Relaxed crystal structures

Sc3Pb (I4/mmm), relaxed in r2SCAN:
{"group": "I4/mmm", "cell": {"a": 4.359, "c": 9.945}, "sites": [["Sc", "2a", 0, 0, 0], ["Sc", "4d", 0, 0.5, 0.25], ["Pb", "2b", 0, 0, 0.5]]}

Mn3Ga (I4/mmm), relaxed in r2SCAN:
{"group": "I4/mmm", "cell": {"a": 3.995, "c": 7.252}, "sites": [["Mn", "2a", 0, 0, 0], ["Mn", "4d", 0, 0.5, 0.25], ["Ga", "2b", 0, 0, 0.5]]}

Cu3Zn (I4/mmm), relaxed in r2SCAN:
{"group": "I4/mmm", "cell": {"a": 3.632, "c": 7.213}, "sites": [["Cu", "2a", 0, 0, 0], ["Cu", "4d", 0, 0.5, 0.25], ["Zn", "2b", 0, 0, 0.5]]}
